Relaxed structures from a DFT study of Ag at the coincidence interface of Cu(001) with TiN(001)

They can include metastable forms and reference structures, such as a clean host or a free molecule. Learned potentials proposed many of the starting structures, and made any amorphous part.

A slab (AgCu104N36Ti36), relaxed in r2SCAN with the first 31 atoms held:
177
Lattice="-7.5849 5.0566 0 -5.0566 -7.5849 0 0 0 35.75" pbc="T T F"
Ti -5.434 -5.484 12.796
N -3.381 -5.057 12.801
Ti -8.009 -3.838 12.8
Ti -3.754 -2.96 12.795
Ti -10.541 -2.147 12.797
Ti -6.322 -1.265 12.835
Ti -2.104 -0.383 12.797
N -0.001 -0.001 12.756
Ti -8.89 0.43 12.795
Ti -4.635 1.309 12.8
N -2.529 1.681 12.799
N -9.263 2.527 12.801
Ti -7.211 2.954 12.796
N -5.06 3.374 12.799
N -5.921 -3.395 12.881
N -8.451 -1.667 12.879
N -4.193 -0.863 12.879
N -6.724 0.865 12.881
Cu -6.232 -3.709 14.977
Cu -8.767 -1.352 14.977
Cu -3.877 -1.178 14.977
Cu -6.413 1.179 14.977
Cu -6.346 -6.317 15.24
Cu -1.272 -1.289 15.243
Cu -11.373 -1.241 15.243
Cu -6.299 3.787 15.24
Cu -8.835 -3.83 15.317
Cu -3.756 -3.778 15.316
Cu -8.888 1.248 15.316
Cu -3.809 1.3 15.317
Cu -6.322 -1.265 15.42
N -5.481 -5.478 6.498
N -8.008 -3.79 6.499
N -3.795 -2.949 6.499
N -10.538 -2.105 6.498
N -6.323 -1.263 6.511
N -2.108 -0.421 6.498
N -8.849 0.422 6.499
N -4.637 1.264 6.5
N -7.164 2.952 6.497
Ti -7.588 -5.895 6.649
Ti -3.369 -5.055 6.648
Ti -1.69 -2.528 6.649
Ti -0.002 0.001 6.641
Ti -5.057 3.369 6.649
Ti -5.899 -3.366 6.661
Ti -8.425 -1.687 6.662
Ti -4.22 -0.839 6.661
Ti -6.746 0.839 6.662
N -7.586 -5.897 8.606
N -3.371 -5.056 8.605
N -5.9 -3.367 8.629
N -1.689 -2.527 8.606
N -8.426 -1.686 8.629
N -4.219 -0.841 8.629
N -0.002 0.001 8.594
N -6.746 0.841 8.629
N -5.059 3.37 8.606
Ti -5.478 -5.472 8.656
Ti -8.005 -3.789 8.66
Ti -3.796 -2.946 8.66
Ti -10.533 -2.108 8.656
Ti -6.322 -1.264 8.675
Ti -2.113 -0.42 8.656
Ti -8.85 0.419 8.66
Ti -4.641 1.264 8.66
Ti -7.167 2.947 8.656
Ti -7.585 -5.898 10.707
Ti -3.372 -5.06 10.706
Ti -5.903 -3.37 10.729
Ti -1.688 -2.525 10.706
Ti -8.428 -1.684 10.732
Ti -4.218 -0.843 10.731
Ti -0.001 0.001 10.709
Ti -6.741 0.842 10.73
Ti -5.06 3.371 10.707
N -5.476 -5.477 10.764
N -8.006 -3.79 10.775
N -3.796 -2.948 10.774
N -10.535 -2.109 10.765
N -6.323 -1.264 10.804
N -2.111 -0.418 10.765
N -8.848 0.42 10.774
N -4.639 1.263 10.776
N -7.168 2.949 10.764
Cu -7.554 -5.035 17
Cu -5.082 -5.042 16.962
Cu -7.584 -2.553 16.999
Cu -10.1 -2.506 16.962
Cu -5.034 -2.526 16.999
Cu -2.552 -2.497 17.001
Cu -10.094 -0.032 17.002
Cu -7.611 -0.003 16.998
Cu -5.062 0.025 17.001
Cu -2.545 -0.023 16.963
Cu -0.002 -0.001 16.988
Cu -7.563 2.513 16.961
Cu -5.09 2.506 17.002
Cu -6.325 -6.326 18.771
Cu -8.861 -3.796 18.779
Cu -6.313 -3.788 18.789
Cu -3.792 -3.805 18.776
Cu -11.385 -1.262 18.769
Cu -8.847 -1.275 18.788
Cu -6.323 -1.265 18.784
Cu -3.798 -1.254 18.79
Cu -1.259 -1.268 18.771
Cu -8.854 1.277 18.777
Cu -6.334 1.26 18.79
Cu -3.782 1.269 18.78
Cu -6.32 3.799 18.771
Cu -5.058 -7.582 20.569
Cu -7.582 -5.054 20.575
Cu -5.058 -5.063 20.57
Cu -10.123 -2.522 20.571
Cu -7.589 -2.533 20.577
Cu -5.052 -2.531 20.573
Cu -2.534 -2.528 20.57
Cu -10.114 -0.002 20.569
Cu -7.596 0.001 20.574
Cu -5.058 0.006 20.57
Cu -2.521 -0.003 20.57
Cu -7.585 2.535 20.573
Cu -5.061 2.528 20.572
Cu -6.322 -1.262 22.347
Cu -6.32 -6.323 22.366
Cu -8.856 -3.791 22.351
Cu -6.314 -3.792 22.358
Cu -3.79 -3.795 22.362
Cu -11.382 -1.26 22.366
Cu -8.855 -1.261 22.365
Cu -3.793 -1.266 22.356
Cu -1.267 -1.266 22.358
Cu -8.856 1.271 22.356
Cu -6.327 1.265 22.357
Cu -3.789 1.26 22.351
Cu -6.328 3.796 22.363
Cu -7.589 -5.053 24.137
Cu -10.117 -2.528 24.144
Cu -7.58 -2.528 24.135
Cu -7.588 0.006 24.142
Cu -5.055 -0.004 24.143
Cu -5.06 2.523 24.133
Cu -5.056 -5.049 24.156
Cu -5.05 -2.523 24.15
Cu -2.53 -2.524 24.165
Cu -10.113 0.012 24.162
Cu -2.532 -0.008 24.152
Cu -0.01 -0.005 24.157
Cu -7.597 2.525 24.155
Cu -6.319 -6.308 25.936
Cu -8.859 -3.785 25.925
Cu -6.321 -3.789 25.935
Cu -11.385 -1.272 25.928
Cu -8.855 -1.268 25.925
Cu -6.331 -1.259 25.932
Cu -6.313 1.258 25.932
Cu -3.788 1.27 25.925
Cu -6.32 3.787 25.93
Cu -3.792 -3.791 25.969
Cu -3.797 -1.263 25.968
Cu -1.268 -1.26 25.971
Cu -8.853 1.266 25.972
Cu -7.581 -5.005 27.671
Cu -5.073 -5.037 27.712
Cu -10.119 -2.589 27.707
Cu -7.625 -2.509 27.671
Cu -5.153 -2.521 27.689
Cu -10.079 -0.07 27.705
Cu -7.571 0.003 27.678
Cu -5.058 -0.004 27.679
Cu -0.038 -0.029 27.708
Cu -2.545 0.104 27.69
Cu -7.495 2.52 27.689
Cu -5.018 2.503 27.67
Ag -2.531 -2.51 28.005
Cu -11.397 -1.291 29.261

A slab (AgCu104N36Ti36), relaxed in r2SCAN with the first 31 atoms held:
177
Lattice="-7.5849 5.0566 0 -5.0566 -7.5849 0 0 0 35.75" pbc="T T F"
Ti -5.434 -5.484 12.796
N -3.381 -5.057 12.801
Ti -8.009 -3.838 12.8
Ti -3.754 -2.96 12.795
Ti -10.541 -2.147 12.797
Ti -6.322 -1.265 12.835
Ti -2.104 -0.383 12.797
N -0.001 -0.001 12.756
Ti -8.89 0.43 12.795
Ti -4.635 1.309 12.8
N -2.529 1.681 12.799
N -9.263 2.527 12.801
Ti -7.211 2.954 12.796
N -5.06 3.374 12.799
N -5.921 -3.395 12.881
N -8.451 -1.667 12.879
N -4.193 -0.863 12.879
N -6.724 0.865 12.881
Cu -6.232 -3.709 14.977
Cu -8.767 -1.352 14.977
Cu -3.877 -1.178 14.977
Cu -6.413 1.179 14.977
Cu -6.346 -6.317 15.24
Cu -1.272 -1.289 15.243
Cu -11.373 -1.241 15.243
Cu -6.299 3.787 15.24
Cu -8.835 -3.83 15.317
Cu -3.756 -3.778 15.316
Cu -8.888 1.248 15.316
Cu -3.809 1.3 15.317
Cu -6.322 -1.265 15.42
N -5.481 -5.48 6.497
N -8.008 -3.792 6.499
N -3.795 -2.95 6.499
N -10.537 -2.107 6.498
N -6.323 -1.265 6.51
N -2.108 -0.423 6.498
N -8.849 0.421 6.499
N -4.637 1.262 6.5
N -7.164 2.95 6.497
Ti -7.587 -5.896 6.649
Ti -1.691 -2.53 6.649
Ti -10.954 0 6.649
Ti -0.002 0 6.64
Ti -5.058 3.367 6.649
Ti -5.899 -3.368 6.661
Ti -8.425 -1.689 6.661
Ti -4.22 -0.841 6.661
Ti -6.746 0.838 6.661
N -5.9 -3.369 8.628
N -1.689 -2.528 8.605
N -8.426 -1.687 8.629
N -4.219 -0.842 8.629
N -10.956 -0.002 8.605
N -0.002 -0.001 8.594
N -6.745 0.839 8.628
N -2.529 1.686 8.606
N -5.059 3.369 8.606
Ti -5.478 -5.474 8.655
Ti -8.005 -3.792 8.66
Ti -3.796 -2.947 8.66
Ti -10.532 -2.109 8.656
Ti -6.322 -1.265 8.675
Ti -2.113 -0.421 8.656
Ti -8.849 0.418 8.66
Ti -4.64 1.262 8.66
Ti -7.167 2.945 8.655
Ti -5.904 -3.371 10.73
Ti -1.688 -2.526 10.706
Ti -8.428 -1.686 10.731
Ti -4.217 -0.844 10.731
Ti -10.957 -0.004 10.706
Ti -0.002 0 10.709
Ti -6.742 0.841 10.73
Ti -2.529 1.685 10.707
Ti -5.06 3.37 10.707
N -5.477 -5.478 10.764
N -8.006 -3.791 10.775
N -3.797 -2.949 10.773
N -10.535 -2.11 10.765
N -6.323 -1.265 10.804
N -2.111 -0.419 10.765
N -8.849 0.419 10.773
N -4.639 1.261 10.776
N -7.169 2.948 10.764
Cu -7.552 -5.033 16.999
Cu -5.08 -5.041 16.962
Cu -7.583 -2.552 16.998
Cu -10.099 -2.504 16.962
Cu -5.032 -2.524 16.998
Cu -2.551 -2.496 17.001
Cu -10.093 -0.03 17.002
Cu -7.611 -0.002 16.998
Cu -5.061 0.026 17
Cu -2.544 -0.022 16.963
Cu -0.001 0.001 16.989
Cu -7.563 2.515 16.96
Cu -5.09 2.508 17.002
Cu -6.323 -6.323 18.771
Cu -8.86 -3.793 18.777
Cu -6.311 -3.786 18.788
Cu -3.789 -3.802 18.777
Cu -11.383 -1.259 18.77
Cu -8.845 -1.272 18.788
Cu -6.322 -1.263 18.782
Cu -3.796 -1.252 18.789
Cu -1.258 -1.265 18.771
Cu -8.853 1.28 18.777
Cu -6.333 1.263 18.789
Cu -3.779 1.272 18.777
Cu -6.318 3.802 18.771
Cu -5.055 -7.579 20.57
Cu -5.057 -5.058 20.57
Cu -7.581 -5.049 20.572
Cu -10.119 -2.52 20.57
Cu -7.586 -2.53 20.575
Cu -5.05 -2.527 20.572
Cu -2.531 -2.523 20.572
Cu -10.11 0.002 20.57
Cu -7.592 0.005 20.572
Cu -5.056 0.011 20.566
Cu -2.52 0.002 20.569
Cu -7.581 2.539 20.572
Cu -5.058 2.532 20.569
Cu -6.317 -1.255 22.345
Cu -6.323 -6.316 22.362
Cu -8.851 -3.789 22.354
Cu -6.317 -3.785 22.359
Cu -3.791 -3.787 22.359
Cu -11.377 -1.257 22.36
Cu -8.845 -1.261 22.363
Cu -3.794 -1.253 22.355
Cu -1.263 -1.259 22.357
Cu -8.847 1.273 22.355
Cu -6.319 1.267 22.355
Cu -3.79 1.268 22.351
Cu -6.318 3.797 22.362
Cu -7.594 -5.049 24.145
Cu -5.06 -5.045 24.142
Cu -10.106 -2.526 24.142
Cu -7.572 -2.521 24.145
Cu -5.055 -2.508 24.149
Cu -2.529 -2.512 24.145
Cu -10.105 0.012 24.141
Cu -7.572 0.006 24.149
Cu -0.003 0.002 24.142
Cu -7.582 2.525 24.147
Cu -5.054 2.522 24.15
Cu -5.056 0.007 24.16
Cu -2.537 0.006 24.151
Cu -6.318 -6.317 25.925
Cu -8.847 -3.77 25.939
Cu -6.319 -3.798 25.939
Cu -3.795 -3.787 25.926
Cu -11.375 -1.255 25.907
Cu -8.847 -1.253 25.926
Cu -1.248 -1.257 25.939
Cu -8.862 1.272 25.939
Cu -6.313 3.802 25.926
Cu -6.313 -1.258 25.965
Cu -3.788 -1.25 25.966
Cu -6.323 1.265 25.966
Cu -3.795 1.274 25.965
Cu -5.098 -5.075 27.697
Cu -7.601 -5.045 27.678
Cu -5.044 -2.606 27.686
Cu -10.069 -2.494 27.698
Cu -7.564 -2.524 27.679
Cu -2.523 -2.502 27.679
Cu -7.669 -0.002 27.687
Cu -2.439 0.017 27.688
Cu -10.138 0.05 27.698
Cu -7.587 2.518 27.68
Cu -5.065 2.621 27.685
Cu -7.556 5.022 27.695
Ag -5.054 0.008 28
Cu -11.379 -1.257 29.262

A slab (AgCu105N36Ti36), relaxed in r2SCAN with the first 31 atoms held:
178
Lattice="-7.5849 5.0566 0 -5.0566 -7.5849 0 0 0 35.75" pbc="T T F"
Ti -5.434 -5.484 12.796
N -3.381 -5.057 12.801
Ti -8.009 -3.838 12.8
Ti -3.754 -2.96 12.795
Ti -10.541 -2.147 12.797
Ti -6.322 -1.265 12.835
Ti -2.104 -0.383 12.797
N -0.001 -0.001 12.756
Ti -8.89 0.43 12.795
Ti -4.635 1.309 12.8
N -2.529 1.681 12.799
N -9.263 2.527 12.801
Ti -7.211 2.954 12.796
N -5.06 3.374 12.799
N -5.921 -3.395 12.881
N -8.451 -1.667 12.879
N -4.193 -0.863 12.879
N -6.724 0.865 12.881
Cu -6.232 -3.709 14.977
Cu -8.767 -1.352 14.977
Cu -3.877 -1.178 14.977
Cu -6.413 1.179 14.977
Cu -6.346 -6.317 15.24
Cu -1.272 -1.289 15.243
Cu -11.373 -1.241 15.243
Cu -6.299 3.787 15.24
Cu -8.835 -3.83 15.317
Cu -3.756 -3.778 15.316
Cu -8.888 1.248 15.316
Cu -3.809 1.3 15.317
Cu -6.322 -1.265 15.42
Ag -0.009 -0.015 3.837
N -5.485 -5.456 6.532
N -8.007 -3.789 6.504
N -3.798 -2.949 6.504
N -10.514 -2.101 6.533
N -6.323 -1.264 6.523
N -2.13 -0.426 6.533
Ti -0.003 0.001 6.509
N -8.848 0.42 6.504
N -4.638 1.26 6.505
N -7.159 2.927 6.533
Ti -7.584 -5.898 6.635
Ti -1.689 -2.525 6.634
Ti -10.956 -0.003 6.634
Ti -5.062 3.37 6.635
Ti -5.898 -3.37 6.664
Ti -8.427 -1.689 6.663
Ti -4.218 -0.839 6.664
Ti -6.747 0.841 6.664
Ti -5.472 -5.505 8.649
N -3.371 -5.057 8.599
N -5.899 -3.374 8.629
N -1.69 -2.528 8.599
Ti -10.563 -2.116 8.649
N -8.432 -1.688 8.629
N -4.213 -0.84 8.629
Ti -2.082 -0.413 8.649
N -0.002 0 8.583
N -6.746 0.845 8.629
N -2.531 1.688 8.6
Ti -7.173 2.977 8.649
N -5.058 3.369 8.6
Ti -8.005 -3.791 8.658
Ti -3.797 -2.946 8.658
Ti -6.323 -1.265 8.678
Ti -8.848 0.418 8.658
Ti -4.64 1.263 8.658
Ti -5.904 -3.367 10.73
Ti -1.689 -2.527 10.705
Ti -8.424 -1.684 10.732
Ti -4.221 -0.845 10.732
Ti -10.956 -0.003 10.705
Ti -0.002 0 10.719
Ti -6.742 0.838 10.73
Ti -2.529 1.686 10.707
Ti -5.06 3.37 10.707
N -5.477 -5.477 10.765
N -8.007 -3.792 10.775
N -3.796 -2.949 10.773
N -10.533 -2.11 10.766
N -6.323 -1.265 10.803
N -2.112 -0.419 10.767
N -8.849 0.42 10.773
N -4.639 1.262 10.775
N -7.169 2.947 10.765
Cu -7.554 -5.035 16.999
Cu -5.082 -5.043 16.962
Cu -7.584 -2.554 16.998
Cu -10.1 -2.506 16.962
Cu -5.034 -2.526 16.999
Cu -2.552 -2.497 17.001
Cu -10.094 -0.032 17.002
Cu -7.612 -0.003 16.998
Cu -5.061 0.024 17.001
Cu -2.545 -0.024 16.963
Cu -0.002 -0.001 16.989
Cu -7.564 2.513 16.961
Cu -5.091 2.505 17.001
Cu -6.325 -6.327 18.771
Cu -8.862 -3.797 18.777
Cu -6.313 -3.789 18.788
Cu -3.791 -3.805 18.776
Cu -11.385 -1.262 18.768
Cu -8.847 -1.275 18.787
Cu -6.324 -1.266 18.783
Cu -3.798 -1.255 18.79
Cu -1.26 -1.269 18.772
Cu -8.855 1.277 18.777
Cu -6.335 1.26 18.79
Cu -3.782 1.269 18.779
Cu -6.32 3.798 18.771
Cu -7.583 -5.054 20.573
Cu -5.06 -5.064 20.569
Cu -10.123 -2.524 20.569
Cu -7.59 -2.535 20.576
Cu -5.053 -2.532 20.573
Cu -2.534 -2.529 20.573
Cu -10.114 -0.004 20.569
Cu -7.596 0 20.573
Cu -5.059 0.006 20.57
Cu -2.522 -0.003 20.57
Cu -0.001 0.001 20.568
Cu -7.584 2.535 20.573
Cu -5.061 2.528 20.57
Cu -6.325 -1.264 22.345
Cu -6.321 -6.322 22.363
Cu -8.856 -3.792 22.355
Cu -6.319 -3.794 22.359
Cu -3.793 -3.799 22.36
Cu -11.381 -1.263 22.364
Cu -8.855 -1.267 22.364
Cu -3.795 -1.263 22.355
Cu -1.263 -1.264 22.357
Cu -8.854 1.266 22.355
Cu -6.325 1.265 22.355
Cu -3.79 1.264 22.351
Cu -6.323 3.796 22.363
Cu -7.592 -5.053 24.145
Cu -7.583 -2.531 24.145
Cu -5.059 -2.525 24.142
Cu -2.53 -2.525 24.145
Cu -7.586 -0.001 24.142
Cu -5.06 0 24.141
Cu -2.533 0 24.143
Cu -7.59 2.524 24.146
Cu -5.059 2.524 24.142
Cu -5.061 -5.055 24.155
Cu -10.114 -2.53 24.155
Cu -10.113 0.001 24.154
Cu -0.004 -0.001 24.156
Cu -6.326 -6.319 25.942
Cu -8.857 -3.788 25.945
Cu -6.319 -3.796 25.945
Cu -3.794 -3.792 25.943
Cu -11.38 -1.263 25.939
Cu -8.849 -1.267 25.943
Cu -6.322 -1.265 25.938
Cu -3.795 -1.261 25.938
Cu -1.263 -1.261 25.945
Cu -8.856 1.26 25.945
Cu -6.326 1.261 25.938
Cu -3.796 1.265 25.938
Cu -6.323 3.791 25.942
Cu -7.602 -5.054 27.675
Cu -5.087 -5.031 27.706
Cu -10.09 -2.553 27.706
Cu -7.573 -2.531 27.676
Cu -5.054 -2.517 27.675
Cu -2.529 -2.514 27.675
Cu -10.092 0.026 27.706
Cu -7.577 -0.005 27.676
Cu -5.06 0 27.673
Cu -2.541 0.004 27.676
Cu -0.027 -0.027 27.704
Cu -7.59 2.515 27.677
Cu -5.065 2.517 27.674
Cu -11.384 -1.265 29.24

A slab (AgCu104N36Ti36), relaxed in r2SCAN with the first 31 atoms held:
177
Lattice="-7.5849 5.0566 0 -5.0566 -7.5849 0 0 0 35.75" pbc="T T F"
Ti -5.434 -5.484 12.796
N -3.381 -5.057 12.801
Ti -8.009 -3.838 12.8
Ti -3.754 -2.96 12.795
Ti -10.541 -2.147 12.797
Ti -6.322 -1.265 12.835
Ti -2.104 -0.383 12.797
N -0.001 -0.001 12.756
Ti -8.89 0.43 12.795
Ti -4.635 1.309 12.8
N -2.529 1.681 12.799
N -9.263 2.527 12.801
Ti -7.211 2.954 12.796
N -5.06 3.374 12.799
N -5.921 -3.395 12.881
N -8.451 -1.667 12.879
N -4.193 -0.863 12.879
N -6.724 0.865 12.881
Cu -6.232 -3.709 14.977
Cu -8.767 -1.352 14.977
Cu -3.877 -1.178 14.977
Cu -6.413 1.179 14.977
Cu -6.346 -6.317 15.24
Cu -1.272 -1.289 15.243
Cu -11.373 -1.241 15.243
Cu -6.299 3.787 15.24
Cu -8.835 -3.83 15.317
Cu -3.756 -3.778 15.316
Cu -8.888 1.248 15.316
Cu -3.809 1.3 15.317
Cu -6.322 -1.265 15.42
N -5.481 -5.48 6.497
N -8.009 -3.792 6.499
N -3.796 -2.951 6.499
N -10.537 -2.108 6.498
N -6.323 -1.266 6.511
N -2.108 -0.424 6.498
N -8.85 0.42 6.499
N -4.637 1.261 6.5
N -7.164 2.949 6.497
Ti -1.691 -2.531 6.649
Ti -10.955 -0.001 6.649
Ti -0.002 -0.001 6.641
Ti -2.531 1.688 6.649
Ti -5.058 3.366 6.649
Ti -5.899 -3.369 6.661
Ti -8.425 -1.689 6.661
Ti -4.22 -0.842 6.662
Ti -6.746 0.837 6.661
N -5.9 -3.369 8.628
N -1.689 -2.529 8.605
N -8.426 -1.688 8.629
N -4.219 -0.843 8.629
N -10.956 -0.002 8.605
N -0.002 -0.001 8.594
N -6.745 0.838 8.629
N -2.53 1.686 8.606
N -5.059 3.368 8.606
Ti -5.478 -5.475 8.656
Ti -8.005 -3.792 8.66
Ti -3.796 -2.948 8.66
Ti -10.532 -2.11 8.656
Ti -6.323 -1.266 8.675
Ti -2.114 -0.421 8.656
Ti -8.85 0.417 8.66
Ti -4.64 1.261 8.66
Ti -7.167 2.944 8.655
Ti -5.904 -3.371 10.73
Ti -1.688 -2.527 10.706
Ti -8.428 -1.686 10.731
Ti -4.217 -0.844 10.731
Ti -10.957 -0.005 10.706
Ti -0.002 -0.001 10.709
Ti -6.742 0.84 10.73
Ti -2.529 1.685 10.707
Ti -5.06 3.369 10.707
N -5.477 -5.478 10.764
N -8.006 -3.792 10.775
N -3.797 -2.949 10.774
N -10.535 -2.111 10.765
N -6.323 -1.265 10.804
N -2.111 -0.42 10.765
N -8.849 0.419 10.773
N -4.639 1.261 10.776
N -7.169 2.948 10.764
Cu -7.555 -5.038 17
Cu -5.083 -5.045 16.961
Cu -7.585 -2.556 16.998
Cu -10.102 -2.508 16.962
Cu -5.035 -2.529 16.999
Cu -2.553 -2.499 17.002
Cu -10.096 -0.034 17.002
Cu -7.614 -0.006 16.997
Cu -5.062 0.022 17.001
Cu -2.546 -0.026 16.962
Cu -0.004 -0.003 16.988
Cu -7.565 2.512 16.961
Cu -5.092 2.503 17.001
Cu -6.328 -6.331 18.772
Cu -8.864 -3.801 18.777
Cu -6.316 -3.794 18.789
Cu -3.795 -3.81 18.777
Cu -11.389 -1.266 18.769
Cu -8.849 -1.279 18.786
Cu -6.327 -1.27 18.781
Cu -3.8 -1.258 18.79
Cu -1.263 -1.271 18.772
Cu -8.857 1.273 18.776
Cu -6.337 1.255 18.788
Cu -3.783 1.264 18.779
Cu -6.324 3.795 18.77
Cu -7.586 -5.06 20.576
Cu -5.064 -5.071 20.573
Cu -10.126 -2.53 20.565
Cu -7.593 -2.539 20.574
Cu -5.057 -2.538 20.569
Cu -2.537 -2.535 20.569
Cu -10.116 -0.01 20.567
Cu -7.6 -0.006 20.572
Cu -5.064 0 20.568
Cu -2.526 -0.007 20.574
Cu -0.006 -0.004 20.573
Cu -7.588 2.528 20.571
Cu -5.065 2.521 20.567
Cu -8.864 -3.795 22.35
Cu -6.329 -1.269 22.346
Cu -6.326 -6.328 22.378
Cu -6.323 -3.794 22.359
Cu -3.794 -3.802 22.355
Cu -11.38 -1.273 22.364
Cu -8.857 -1.276 22.365
Cu -3.806 -1.274 22.351
Cu -1.271 -1.278 22.357
Cu -8.86 1.257 22.355
Cu -6.332 1.258 22.356
Cu -3.801 1.259 22.352
Cu -6.324 3.783 22.358
Cu -7.622 -5.038 24.132
Cu -5.043 -5.037 24.137
Cu -7.592 -0.011 24.143
Cu -5.071 -0.002 24.148
Cu -2.561 -0.032 24.129
Cu -7.569 5.022 24.138
Cu -10.109 -2.544 24.163
Cu -7.583 -2.534 24.151
Cu -5.061 -2.522 24.152
Cu -2.541 -2.544 24.155
Cu -10.113 -0.013 24.158
Cu -7.602 2.51 24.152
Cu -5.075 2.519 24.154
Cu -6.355 1.259 25.95
Ag -6.324 -6.329 26.017
Cu -8.862 -3.801 25.969
Cu -3.807 -3.804 25.964
Cu -6.323 -3.744 25.985
Cu -11.323 -1.275 25.972
Cu -8.835 -1.286 25.956
Cu -6.322 -1.252 25.951
Cu -3.798 -1.264 25.959
Cu -1.273 -1.334 25.982
Cu -8.873 1.225 25.957
Cu -3.86 1.26 25.977
Cu -6.337 3.785 25.964
Cu -10.069 -2.569 27.746
Cu -2.548 -2.562 27.713
Cu -7.568 -2.518 27.716
Cu -5.051 -2.479 27.712
Cu -10.08 0.002 27.741
Cu -7.587 -0.021 27.704
Cu -5.095 0.012 27.711
Cu -7.615 2.466 27.714
Cu -5.113 2.521 27.712
Cu -7.674 -5.009 27.778
Cu -5.045 -4.958 27.815
Cu -2.607 -0.072 27.778
Cu -7.569 4.939 27.808
Cu -11.362 -1.28 29.288
